Relaxed point defects in Sc2TiO5 (Cmc21)

Each is one defect in a periodic cell, named by the atoms that it adds and removes. Nearby atoms may have rearranged, and its site needn't be the most stable one. Unless it was free, the lattice is the bulk crystal's, which may come from another functional.

Ni in place of one Sc atom (NiO50Sc19Ti10, charge +2, atomic moments summing to 1 μB), loosely relaxed in r2SCAN:
80
Lattice="0 -10.1408 0 0 0 10.2424 -9.6099 -5.0704 0" pbc="T T T"
Sc -3.841 -8.781 0.017
Sc -5.768 -3.71 0.017
Sc 0.001 -8.742 0.158
Ti -9.606 -6.618 1.223
Ti -7.62 -11.493 1.27
Ti -3.832 -11.522 1.278
Ti -5.771 -6.452 1.278
Ti -1.982 -6.424 1.271
O -9.607 -12.045 1.447
O -5.777 -12.032 1.395
O -7.673 -7.004 1.363
O -3.828 -6.961 1.396
O -1.934 -1.934 1.362
O -7.655 -9.767 1.861
O -3.817 -9.79 1.891
O -5.791 -4.72 1.891
O -1.952 -4.698 1.861
O -0.001 -9.906 2.004
O -7.76 -12.402 3.149
O -5.732 -7.433 3.132
O -1.846 -7.331 3.149
O -3.876 -2.362 3.132
O 0.001 -2.379 3.073
Ni -9.608 -12.671 3.2
Sc -7.644 -8.217 3.204
Sc -3.806 -8.211 3.227
Sc -5.802 -3.141 3.227
Sc -1.964 -3.148 3.204
O -0.001 -9.569 3.41
O -7.748 -9.62 4.677
O -3.827 -9.597 4.686
O -1.862 -4.55 4.677
O -5.782 -4.526 4.686
O -7.696 -7.075 5.034
Sc -9.608 -6.447 4.961
O -1.911 -2.006 5.035
O -9.608 -12.423 5.094
O -5.783 -12.165 5.094
Sc -3.847 -11.538 5.117
O -3.824 -7.095 5.093
Sc -5.76 -6.467 5.118
Sc -7.678 -11.555 5.173
Sc -1.929 -6.485 5.172
Ti -7.71 -8.771 6.374
Ti -3.869 -8.797 6.41
O -9.609 -8.146 6.426
Ti -5.743 -3.726 6.41
Ti -1.903 -3.7 6.374
O -5.784 -8.272 6.481
O -3.824 -3.202 6.481
O -7.686 -13.321 6.551
Ti -0.001 -8.62 6.626
O -1.921 -8.25 6.552
O -9.609 -5.345 6.724
O -7.749 -10.504 7.014
O -3.857 -10.523 7.004
O -5.752 -5.453 7.004
O -1.862 -5.433 7.014
O -7.719 -7.783 8.237
O -1.887 -2.712 8.236
O -9.607 -12.894 8.319
O -5.747 -12.894 8.26
Sc -3.832 -12.105 8.334
O -3.859 -7.824 8.26
Sc -5.773 -7.036 8.334
Sc -9.608 -6.948 8.282
Sc -7.623 -12.086 8.368
Sc -1.983 -7.017 8.368
O -7.695 -10.689 9.797
O -3.848 -10.71 9.804
O -9.607 -5.59 9.849
O -5.753 -5.64 9.804
O -1.904 -5.62 9.797
O -7.696 -13.187 10.231
Sc -7.662 -8.754 10.221
O -9.609 -8.108 10.18
O -5.752 -8.139 10.204
O -1.912 -8.117 10.231
Sc -1.945 -3.684 10.22
O -3.855 -3.068 10.204

Ni in place of one Sc atom (NiO50Sc19Ti10, charge +1, atomic moments summing to 3.7 μB), loosely relaxed in r2SCAN:
80
Lattice="0 -10.1408 0 0 0 10.2424 -9.6099 -5.0704 0" pbc="T T T"
Sc -9.608 -13.774 0.017
Sc -3.842 -8.763 0.004
Sc -5.766 -3.691 0.002
Sc -1.926 -3.67 0
Ti -9.602 -6.464 1.248
Ti -1.883 -6.424 1.245
Ti -7.714 -11.498 1.252
Ti -3.867 -11.512 1.27
O 0 -6.926 1.342
Ti -5.729 -6.44 1.27
O -5.803 -12.025 1.404
O -3.802 -6.956 1.406
O -7.689 -6.921 1.37
O -1.919 -1.855 1.37
O -9.609 -14.747 1.927
O -7.692 -9.764 1.869
O -3.845 -9.779 1.872
O -5.762 -4.709 1.873
O -1.911 -4.694 1.869
O -7.813 -12.559 3.116
O -1.794 -7.496 3.119
O -5.751 -7.422 3.114
O -3.859 -2.35 3.114
O 0.001 -2.297 3.108
Ni -0.009 -8.278 3.208
Sc -7.68 -8.179 3.2
Sc -3.819 -8.208 3.205
Sc -5.796 -3.136 3.205
Sc -1.929 -3.107 3.199
O -9.607 -14.595 4.567
O -7.716 -9.59 4.658
O -3.854 -9.609 4.663
O -5.757 -4.538 4.663
O -1.898 -4.52 4.658
O -5.793 -12.168 5.045
O -3.816 -7.098 5.043
Sc -7.713 -11.538 5.1
Sc -3.863 -11.547 5.111
O -7.686 -7.078 5.066
O -0.001 -7.119 5.123
Sc -9.608 -6.46 5.092
Sc -5.745 -6.475 5.113
Sc -1.897 -6.465 5.106
O -1.922 -2.011 5.069
Ti -7.697 -8.781 6.373
Ti -3.856 -8.798 6.378
Ti -0.001 -8.711 6.435
Ti -5.758 -3.725 6.378
Ti -1.916 -3.707 6.371
O -7.686 -13.34 6.482
O -5.766 -8.261 6.474
O -1.924 -8.271 6.482
O -9.609 -8.233 6.477
O -3.842 -3.191 6.474
O -0.001 -0.346 6.929
O -7.689 -10.516 6.979
O -3.853 -10.523 6.99
O -5.758 -5.452 6.99
O -1.92 -5.446 6.979
O -9.608 -12.876 8.224
O -5.761 -12.9 8.241
O -7.696 -7.808 8.249
O -3.845 -7.83 8.241
O -1.91 -2.738 8.249
Sc -7.663 -12.092 8.316
Sc -3.845 -12.105 8.324
Sc -9.608 -6.994 8.313
Sc -5.761 -7.035 8.324
Sc -1.944 -7.023 8.315
O -7.707 -10.682 9.778
O -3.874 -10.697 9.788
O -9.607 -5.582 9.814
O -5.724 -5.627 9.789
O -1.9 -5.61 9.776
O -7.686 -13.183 10.193
Sc -7.682 -8.746 10.241
O -9.607 -8.074 10.231
O -5.76 -8.117 10.219
O -1.922 -8.112 10.192
O -3.847 -3.046 10.22

Ni in place of one Sc atom (NiO50Sc19Ti10, charge -2, atomic moments summing to 1 μB), relaxed in r2SCAN:
80
Lattice="0 -10.1408 0 0 0 10.2424 -9.6099 -5.0704 0" pbc="T T T"
Sc -0.017 -8.74 0.068
O -9.606 -11.88 1.213
Ti -3.855 -11.496 1.242
Ti -5.762 -6.427 1.234
Ti -0.011 -1.37 1.237
O -5.75 -12.025 1.34
Ti -7.735 -11.479 1.262
O -7.686 -6.959 1.342
O -3.904 -6.962 1.319
Ti -1.863 -6.444 1.327
O -1.95 -1.88 1.354
O -7.695 -9.721 1.847
O -1.904 -4.66 1.85
O -9.589 -14.905 1.88
O -3.868 -9.759 1.859
O -5.755 -4.688 1.855
Ni -8.9 -13.726 3.15
O -7.652 -12.308 3.107
O -5.772 -7.377 3.127
O -2.016 -7.23 3.076
O -3.862 -2.321 3.12
O -0.008 -2.332 3.116
Sc -7.697 -8.16 3.189
Sc -3.835 -8.142 3.178
Sc -5.795 -3.088 3.187
Sc -1.928 -3.096 3.187
O -7.703 -9.584 4.648
O -3.855 -9.588 4.637
O -5.748 -4.52 4.646
O -1.914 -4.525 4.639
O -9.563 -14.613 4.671
Sc -1.875 -6.496 5.043
O -5.777 -12.163 5.086
Sc -7.728 -11.532 5.107
Sc -3.853 -11.527 5.108
O -7.698 -7.073 5.076
O -3.846 -7.095 5.093
Sc -5.766 -6.458 5.114
O -1.93 -2.003 5.06
Sc -0.009 -1.347 5.112
O -9.607 -12.076 5.388
Ti -7.697 -8.779 6.371
Ti -3.836 -8.77 6.358
Ti -0.014 -8.749 6.35
Ti -5.778 -3.703 6.365
Ti -1.931 -3.733 6.363
O -7.661 -13.354 6.503
O -5.777 -8.252 6.473
O -1.958 -8.289 6.485
O -3.847 -3.185 6.469
O -0.01 -3.208 6.469
O -7.647 -10.5 6.994
O -3.862 -10.517 6.973
O -5.761 -5.446 6.979
O -1.975 -5.445 6.975
O -0.046 -0.393 6.977
O -5.765 -12.887 8.244
O -7.699 -7.794 8.218
O -3.851 -7.821 8.241
O -1.935 -2.744 8.219
Sc -7.701 -12.109 8.326
Sc -3.847 -12.101 8.307
O -0.009 -7.816 8.287
Sc -5.772 -7.034 8.306
Sc -1.924 -7.021 8.336
Sc -0.022 -1.949 8.302
O -7.619 -10.676 9.753
O -3.836 -10.679 9.762
O -5.803 -5.605 9.758
O -2.027 -5.616 9.759
O -0.042 -0.534 9.761
O -7.694 -13.19 10.215
Sc -7.7 -8.748 10.22
Sc -3.856 -8.736 10.238
O -5.782 -8.121 10.161
O -1.934 -8.121 10.235
Sc -5.771 -3.666 10.239
Sc -1.936 -3.707 10.222
O -0.014 -3.072 10.161
O -3.849 -3.046 10.178

Cu in place of one Ti atom (CuO50Sc20Ti9, charge +1), loosely relaxed in r2SCAN:
80
Lattice="0 -10.1408 0 0 0 10.2424 -9.6099 -5.0704 0" pbc="T T T"
Sc -9.605 -13.826 0.018
Ti -7.677 -11.482 1.238
Ti -3.834 -11.503 1.246
Ti -5.751 -6.431 1.245
Ti -1.91 -6.411 1.24
Ti -9.598 -6.442 1.283
O -9.602 -12.018 1.358
O -5.769 -12.021 1.35
O -3.823 -6.951 1.351
O -7.676 -6.947 1.358
O -1.917 -1.879 1.359
O -9.603 -14.829 1.922
O -7.678 -9.755 1.853
O -3.819 -9.767 1.856
O -5.773 -4.695 1.856
O -1.915 -4.683 1.852
O -7.696 -12.428 3.136
O -9.602 -7.366 3.119
O -5.75 -7.398 3.112
O -1.903 -7.354 3.135
O -3.845 -2.327 3.111
Sc -9.604 -13.215 3.183
Sc -7.684 -8.174 3.196
Sc -3.827 -8.178 3.185
Sc -5.771 -3.106 3.186
Sc -1.911 -3.103 3.195
O -3.873 -9.605 4.642
O -5.74 -4.531 4.642
O -7.749 -9.591 4.656
O -0.019 -9.533 4.689
O -1.861 -4.52 4.654
O -5.762 -12.17 5.083
Sc -7.657 -11.523 5.122
Sc -3.834 -11.548 5.093
O -7.684 -7.085 5.073
O -3.836 -7.104 5.084
Sc -5.762 -6.471 5.095
Sc -1.943 -6.449 5.12
O -1.912 -2.017 5.075
O -9.606 -12.197 5.192
Sc -9.603 -6.429 5.154
Ti -7.708 -8.773 6.377
Ti -3.899 -8.827 6.366
Cu -0.009 -8.688 6.353
Ti -5.717 -3.75 6.367
Ti -1.896 -3.699 6.377
O -7.663 -13.327 6.455
O -5.777 -8.286 6.468
O -1.938 -8.252 6.459
O -9.605 -8.214 6.489
O -3.827 -3.21 6.466
O -7.671 -10.509 6.988
O -3.86 -10.542 6.974
O -5.735 -5.469 6.974
O -9.601 -5.392 6.977
O -1.925 -5.437 6.987
O -9.606 -12.935 8.153
O -5.768 -12.905 8.208
O -7.688 -7.797 8.233
O -3.83 -7.837 8.205
O -1.91 -2.73 8.23
Sc -7.679 -12.11 8.3
Sc -3.839 -12.117 8.319
Sc -9.604 -6.965 8.331
Sc -5.758 -7.044 8.318
Sc -1.921 -7.034 8.303
O -7.707 -10.685 9.761
O -3.836 -10.695 9.767
O -9.602 -5.602 9.815
O -5.751 -5.623 9.767
O -1.883 -5.612 9.762
O -7.696 -13.185 10.173
Sc -3.827 -8.759 10.23
Sc -7.683 -8.742 10.221
O -9.603 -8.089 10.196
O -5.75 -8.126 10.187
O -1.903 -8.111 10.174
Sc -5.771 -3.687 10.23
Sc -1.914 -3.671 10.223
O -3.846 -3.055 10.188

Cu in place of one Ti atom (CuO100Sc40Ti19, charge -3), relaxed in r2SCAN:
160
Lattice="-5.7659 5.0704 10.2424 -7.6879 0 -10.2424 -3.8439 -10.1408 10.2424" pbc="T T T"
O -7.686 0.384 -8.43
O -7.701 0.575 -5.723
O -9.596 -2.034 -5.153
Sc -7.691 -1.227 -5.061
Ti -9.585 -3.712 -3.877
O -7.689 -3.326 -3.751
O -9.735 1.982 -3.779
Cu -7.707 1.323 -3.744
O -9.633 -5.463 -3.269
O -3.875 -0.38 -3.265
O -7.681 -0.588 -3.198
O -9.623 -2.806 -1.995
O -5.754 -2.809 -1.997
O -11.568 2.312 -1.973
Sc -9.604 -7.03 -1.925
Sc -11.508 -1.951 -1.937
Sc -7.687 -1.998 -1.942
Sc -3.865 -1.954 -1.945
O -9.583 -5.617 -0.474
O -11.527 -0.547 -0.462
O -3.846 -0.543 -0.477
O -7.69 -0.568 -0.44
Sc -11.527 -8.752 -0.014
O -9.598 -8.122 -0.049
Sc -9.607 -3.69 0.003
Sc -5.768 -3.684 -0.003
O -7.688 -3.081 0.026
O -11.527 -3.044 -0.029
O -3.852 -3.041 -0.036
Sc -11.553 1.397 -0.009
Sc -7.7 1.397 -0.028
Sc -3.842 1.4 -0.017
O -9.637 2.009 -0.015
O -5.762 2.011 -0.018
Ti -3.842 -1.35 1.249
Ti -9.629 3.708 1.233
O -11.524 -6.916 1.318
O -7.657 -6.94 1.326
Ti -9.611 -6.441 1.265
Ti -11.523 -1.352 1.26
Ti -7.682 -1.35 1.254
O -11.549 3.201 1.348
O -7.705 3.203 1.34
Ti -13.464 3.729 1.253
O -9.611 -1.869 1.376
O -5.758 -1.872 1.367
O -1.935 -1.867 1.35
O -9.619 -4.701 1.875
O -5.742 -4.699 1.868
O -11.553 0.377 1.875
O -7.694 0.377 1.887
O -3.849 0.381 1.855
O -9.559 -7.409 3.053
O -11.526 -2.34 3.121
O -7.674 -2.325 3.131
O -3.834 -2.306 3.119
O -13.464 2.758 3.078
O -9.635 2.764 3.107
O -5.797 2.764 3.095
Sc -11.53 -8.158 3.229
Sc -7.663 -8.176 3.187
Sc -13.454 -3.108 3.199
Sc -9.591 -3.109 3.203
Sc -5.748 -3.093 3.199
Sc -1.903 -3.079 3.214
Sc -11.565 1.99 3.209
Sc -7.716 1.982 3.184
Sc -3.867 1.977 3.192
O -7.673 -9.591 4.629
O -5.74 -4.513 4.649
O -1.937 -4.531 4.637
O -11.522 0.538 4.637
O -7.697 0.555 4.644
O -3.877 0.553 4.632
O -13.588 -4.506 4.655
O -9.471 -4.508 4.66
O -11.53 -6.754 4.766
O -7.649 -7.071 5.017
Sc -13.438 -6.474 5.11
Sc -9.624 -6.476 5.11
Sc -5.751 -6.455 5.112
O -13.445 -2.007 5.069
O -9.598 -2.007 5.07
O -5.752 -2.008 5.075
Sc -11.52 -1.39 5.111
Sc -7.676 -1.38 5.114
Sc -3.822 -1.364 5.134
O -11.555 3.032 5.085
O -7.716 3.059 5.062
Sc -9.642 3.7 5.126
Ti -7.736 -8.743 6.356
Ti -13.463 -3.72 6.362
Ti -9.59 -3.72 6.363
Ti -5.742 -3.7 6.37
Ti -11.551 1.357 6.363
Ti -7.69 1.378 6.361
Ti -3.809 1.402 6.358
O -9.498 -8.163 6.462
O -5.741 -8.225 6.478
O -15.381 -3.185 6.485
O -11.522 -3.206 6.455
O -7.664 -3.178 6.486
O -3.843 -3.191 6.477
O -9.612 1.879 6.469
O -5.803 1.916 6.47
O -13.418 -5.429 6.99
O -9.63 -5.43 6.991
O -5.757 -5.434 6.983
O -11.501 -0.398 6.971
O -7.673 -0.368 6.982
O -3.813 -0.378 6.985
O -3.838 -7.81 8.239
O -13.445 -2.738 8.229
O -9.593 -2.739 8.231
O -5.748 -2.737 8.241
O -7.711 2.322 8.241
O -7.666 -7.823 8.267
Sc -13.443 -7.06 8.296
Sc -9.642 -7.063 8.292
Sc -5.766 -7.03 8.32
Sc -11.518 -1.97 8.302
Sc -7.672 -1.955 8.31
Sc -5.78 3.102 8.311
O -11.542 -7.713 8.403
O -5.786 4.526 9.743
O -13.514 -5.621 9.76
O -9.588 -5.619 9.758
O -5.777 -5.608 9.766
O -11.51 -0.55 9.759
O -7.682 -0.537 9.768
O -5.759 -8.11 10.207
Sc -13.444 -3.686 10.224
Sc -9.592 -3.688 10.224
Sc -5.753 -3.681 10.237
O -11.515 -3.062 10.181
O -7.673 -3.043 10.19
Sc -7.703 1.403 10.239
O -5.789 2.019 10.198
Ti -9.617 -6.437 11.47
Ti -5.758 -6.439 11.507
Ti -11.522 -1.36 11.483
Ti -7.681 -1.347 11.492
O -7.702 -6.934 11.58
O -9.592 -1.875 11.579
O -5.763 -1.867 11.603
O -13.428 -4.69 12.086
O -9.607 -4.687 12.093
O -5.757 -4.688 12.107
O -7.691 0.383 12.109
O -5.808 -7.4 13.299
O -11.501 -2.311 13.333
O -7.68 -2.312 13.347
Sc -9.597 -3.105 13.425
O -9.635 -4.512 14.884
O -7.728 -7.064 15.262
Sc -9.632 -6.453 15.348
O -9.595 -2.015 15.297
Sc -7.681 -1.388 15.36
Ti -9.627 -3.7 16.612
O -9.621 -5.434 17.219

Cu in place of one Ti atom (CuO100Sc40Ti19, charge -1, atomic moments summing to 1.9 μB), relaxed in r2SCAN:
160
Lattice="-5.7659 5.0704 10.2424 -7.6879 0 -10.2424 -3.8439 -10.1408 10.2424" pbc="T T T"
O -7.686 0.378 -8.372
O -7.692 0.556 -5.631
O -9.606 -2.031 -5.156
Sc -7.687 -1.329 -5.066
Ti -9.6 -3.715 -3.864
Cu -7.689 1.416 -3.874
O -7.688 -3.225 -3.754
O -9.667 1.89 -3.765
O -9.61 -5.455 -3.253
O -3.838 -0.391 -3.254
O -7.684 -0.425 -3.244
O -9.613 -2.759 -2
O -5.765 -2.76 -2.002
O -11.549 2.307 -1.986
O -7.691 2.327 -1.968
Sc -9.609 -7.04 -1.919
Sc -11.526 -1.969 -1.92
Sc -3.85 -1.972 -1.924
Sc -7.688 -1.924 -1.943
Sc -9.604 3.073 -1.931
O -9.602 -5.618 -0.468
O -11.535 -0.549 -0.46
O -3.843 -0.55 -0.466
O -7.688 -0.55 -0.443
Sc -11.528 -8.754 0.004
O -9.605 -8.122 -0.038
Sc -9.603 -3.678 -0.006
Sc -5.775 -3.681 -0.01
O -3.851 -3.052 -0.036
O -11.529 -3.05 -0.032
O -7.688 -3.047 -0.023
Sc -11.542 1.39 0.003
Sc -7.691 1.39 -0.016
Sc -3.841 1.389 0
O -9.619 2.011 -0.029
O -5.762 2.013 -0.028
Ti -9.614 3.708 1.249
Ti -9.606 -6.427 1.258
Ti -11.529 -1.356 1.262
Ti -7.684 -1.356 1.265
Ti -3.841 -1.359 1.256
Ti -13.457 3.714 1.267
O -11.527 -6.938 1.353
O -7.682 -6.949 1.355
O -9.611 -1.874 1.369
O -5.762 -1.877 1.365
O -1.928 -1.876 1.362
O -11.536 3.197 1.36
O -7.69 3.197 1.357
O -9.604 -4.693 1.87
O -5.766 -4.697 1.868
O -11.537 0.376 1.877
O -7.688 0.376 1.881
O -3.84 0.374 1.87
O -9.599 -7.38 3.115
O -11.53 -2.325 3.124
O -7.683 -2.327 3.129
O -3.84 -2.319 3.121
O -13.455 2.759 3.104
O -9.616 2.753 3.117
O -5.771 2.752 3.116
Sc -11.529 -8.169 3.22
Sc -7.683 -8.177 3.2
Sc -13.451 -3.109 3.208
Sc -9.605 -3.109 3.205
Sc -5.758 -3.105 3.201
Sc -1.91 -3.095 3.212
Sc -11.544 1.977 3.21
Sc -7.695 1.969 3.198
Sc -3.847 1.968 3.204
O -7.671 -9.601 4.648
O -3.869 0.54 4.649
O -13.459 -4.532 4.658
O -9.608 -4.532 4.658
O -5.762 -4.527 4.655
O -1.922 -4.529 4.654
O -11.536 0.54 4.653
O -7.692 0.543 4.655
O -11.53 -7.068 5.085
O -7.672 -7.092 5.067
Sc -13.457 -6.482 5.136
Sc -9.603 -6.482 5.134
Sc -5.759 -6.465 5.121
O -13.451 -2.025 5.083
O -9.606 -2.026 5.083
O -5.763 -2.027 5.082
Sc -11.527 -1.394 5.123
Sc -7.684 -1.393 5.12
Sc -3.838 -1.393 5.123
O -11.535 3.038 5.085
O -7.693 3.044 5.079
Sc -9.616 3.677 5.121
Ti -7.701 -8.791 6.377
Ti -13.459 -3.726 6.377
Ti -9.606 -3.726 6.376
Ti -5.758 -3.717 6.378
Ti -3.835 1.349 6.377
Ti -11.542 1.355 6.377
Ti -7.69 1.357 6.377
O -5.755 -8.255 6.486
O -9.554 -8.25 6.478
O -15.378 -3.197 6.483
O -11.531 -3.207 6.483
O -7.682 -3.199 6.484
O -3.843 -3.201 6.485
O -9.611 1.869 6.483
O -5.78 1.883 6.485
O -13.465 -5.45 6.999
O -9.594 -5.45 6.999
O -5.758 -5.45 6.992
O -11.527 -0.387 6.989
O -7.684 -0.382 6.99
O -3.847 -0.392 6.99
O -3.84 -7.825 8.245
O -13.453 -2.755 8.24
O -9.606 -2.755 8.241
O -5.764 -2.757 8.243
O -7.695 2.31 8.246
O -7.675 -7.832 8.256
Sc -9.622 -7.067 8.31
Sc -5.765 -7.042 8.327
Sc -11.53 -1.974 8.318
Sc -7.686 -1.97 8.321
Sc -5.772 3.098 8.325
O -13.46 -5.627 9.772
O -9.608 -5.626 9.774
O -5.762 -5.616 9.778
O -11.532 -0.552 9.772
O -7.687 -0.549 9.777
O -5.771 4.523 9.776
O -5.76 -8.12 10.211
Sc -13.451 -3.691 10.237
Sc -9.606 -3.69 10.236
Sc -5.761 -3.681 10.244
O -11.528 -3.056 10.199
O -7.685 -3.052 10.203
Sc -7.697 1.39 10.246
O -5.777 2.017 10.209
Ti -9.61 -6.434 11.493
Ti -5.76 -6.429 11.504
Ti -11.53 -1.359 11.494
Ti -7.687 -1.357 11.5
O -7.686 -6.945 11.602
O -9.608 -1.878 11.599
O -5.766 -1.876 11.608
O -13.454 -4.696 12.106
O -9.608 -4.696 12.108
O -5.764 -4.691 12.114
O -7.689 0.375 12.116
O -5.77 -7.38 13.36
Sc -9.606 -3.107 13.44
O -11.525 -2.32 13.356
O -7.685 -2.321 13.362
O -9.616 -4.525 14.897
O -7.702 -7.091 15.312
O -9.603 -2.024 15.318
Sc -9.617 -6.465 15.364
Sc -7.685 -1.392 15.365
Ti -9.618 -3.714 16.62
O -9.614 -5.448 17.234

Cu in place of one Ti atom (CuO100Sc40Ti19, charge -2, atomic moments summing to 1 μB), relaxed in r2SCAN:
160
Lattice="-5.7659 5.0704 10.2424 -7.6879 0 -10.2424 -3.8439 -10.1408 10.2424" pbc="T T T"
O -7.683 0.381 -8.392
O -7.692 0.514 -5.678
O -9.614 -2.037 -5.156
Sc -7.692 -1.33 -5.073
Ti -9.601 -3.711 -3.868
Cu -7.69 1.317 -3.902
O -7.691 -3.264 -3.757
O -9.788 1.966 -3.756
O -9.619 -5.456 -3.258
O -3.837 -0.382 -3.261
O -7.686 -0.489 -3.242
O -9.618 -2.769 -2.003
O -5.764 -2.771 -2.004
Sc -7.69 -1.942 -1.953
O -11.583 2.317 -1.958
O -7.692 2.329 -1.95
Sc -9.6 -7.034 -1.919
Sc -3.858 -1.953 -1.933
Sc -11.522 -1.95 -1.931
Sc -9.608 3.061 -1.942
O -9.598 -5.617 -0.467
O -11.534 -0.543 -0.462
O -3.843 -0.54 -0.469
O -7.69 -0.556 -0.45
Sc -11.52 -8.751 0.006
O -9.596 -8.119 -0.036
Sc -9.604 -3.68 -0.006
Sc -5.776 -3.676 -0.01
O -7.69 -3.057 -0.01
O -11.527 -3.043 -0.035
O -3.857 -3.04 -0.035
Sc -11.555 1.4 -0.003
Sc -7.695 1.395 -0.04
Sc -3.832 1.402 -0.005
O -9.628 2.01 -0.028
O -5.76 2.011 -0.026
Ti -9.623 3.709 1.237
O -7.67 -6.942 1.349
Ti -9.607 -6.433 1.265
Ti -11.525 -1.352 1.259
Ti -7.686 -1.35 1.255
Ti -3.846 -1.347 1.255
O -7.7 3.2 1.341
Ti -13.466 3.719 1.265
O -11.519 -6.93 1.355
O -9.612 -1.871 1.371
O -5.766 -1.868 1.366
O -1.937 -1.868 1.362
O -11.546 3.2 1.353
O -9.606 -4.694 1.87
O -5.754 -4.694 1.866
O -11.543 0.377 1.876
O -7.695 0.379 1.875
O -3.841 0.384 1.868
O -9.588 -7.389 3.103
O -11.526 -2.328 3.122
O -7.682 -2.325 3.127
O -3.844 -2.307 3.12
O -13.463 2.745 3.096
O -9.627 2.76 3.107
O -5.791 2.758 3.099
Sc -11.527 -8.182 3.243
Sc -7.668 -8.169 3.198
Sc -13.446 -3.11 3.205
Sc -9.601 -3.11 3.205
Sc -5.756 -3.095 3.198
Sc -1.919 -3.09 3.211
Sc -11.55 1.979 3.206
Sc -7.709 1.975 3.184
Sc -3.859 1.984 3.201
O -7.646 -9.587 4.641
O -1.932 -4.529 4.648
O -11.53 0.539 4.646
O -7.701 0.552 4.647
O -3.896 0.558 4.642
O -13.467 -4.529 4.659
O -9.594 -4.53 4.659
O -5.746 -4.512 4.652
O -7.644 -7.06 5.025
O -11.528 -7.059 5.051
Sc -13.452 -6.492 5.138
Sc -9.605 -6.493 5.136
Sc -5.742 -6.45 5.115
O -13.444 -2.019 5.075
O -9.602 -2.02 5.075
O -5.762 -2.013 5.079
Sc -11.522 -1.392 5.121
Sc -7.684 -1.383 5.116
Sc -3.839 -1.366 5.129
O -11.539 3.029 5.082
O -7.713 3.052 5.062
Sc -9.628 3.699 5.121
Ti -7.686 -8.758 6.373
Ti -13.453 -3.729 6.374
Ti -9.602 -3.728 6.372
Ti -5.752 -3.704 6.375
Ti -11.543 1.358 6.37
Ti -7.697 1.372 6.366
Ti -3.851 1.388 6.371
O -9.435 -8.177 6.488
O -5.73 -8.221 6.485
O -15.37 -3.193 6.481
O -11.525 -3.202 6.479
O -7.678 -3.19 6.481
O -3.847 -3.193 6.483
O -9.614 1.877 6.478
O -5.808 1.918 6.478
O -13.449 -5.439 7.004
O -9.599 -5.439 7.004
O -5.75 -5.435 6.99
O -11.512 -0.388 6.983
O -7.68 -0.372 6.983
O -3.851 -0.378 6.986
O -3.827 -7.82 8.25
O -13.446 -2.746 8.24
O -9.6 -2.745 8.239
O -5.76 -2.742 8.242
O -7.71 2.316 8.248
O -7.642 -7.821 8.286
Sc -9.621 -7.081 8.298
Sc -5.75 -7.028 8.331
Sc -11.523 -1.969 8.314
Sc -7.682 -1.959 8.314
Sc -5.788 3.109 8.325
O -13.479 -5.626 9.763
O -9.606 -5.627 9.762
O -5.752 -5.609 9.78
O -11.522 -0.546 9.768
O -7.683 -0.542 9.773
O -5.787 4.528 9.77
O -5.747 -8.11 10.225
Sc -13.444 -3.691 10.233
Sc -9.599 -3.692 10.228
Sc -5.756 -3.678 10.242
O -11.52 -3.055 10.195
O -7.679 -3.048 10.196
Sc -7.707 1.398 10.243
O -5.793 2.023 10.217
Ti -9.616 -6.437 11.478
Ti -5.752 -6.434 11.511
Ti -11.523 -1.357 11.491
Ti -7.682 -1.353 11.496
O -7.688 -6.936 11.596
O -9.597 -1.876 11.589
O -5.762 -1.871 11.605
O -13.445 -4.692 12.097
O -9.605 -4.694 12.099
O -5.759 -4.688 12.113
O -7.698 0.378 12.113
O -5.774 -7.384 13.348
O -11.506 -2.314 13.341
Sc -9.597 -3.105 13.431
O -7.676 -2.321 13.353
O -9.628 -4.512 14.891
O -7.729 -7.055 15.268
O -9.589 -2.015 15.303
Sc -9.636 -6.45 15.352
Sc -7.676 -1.388 15.363
Ti -9.615 -3.702 16.617
O -9.624 -5.435 17.228
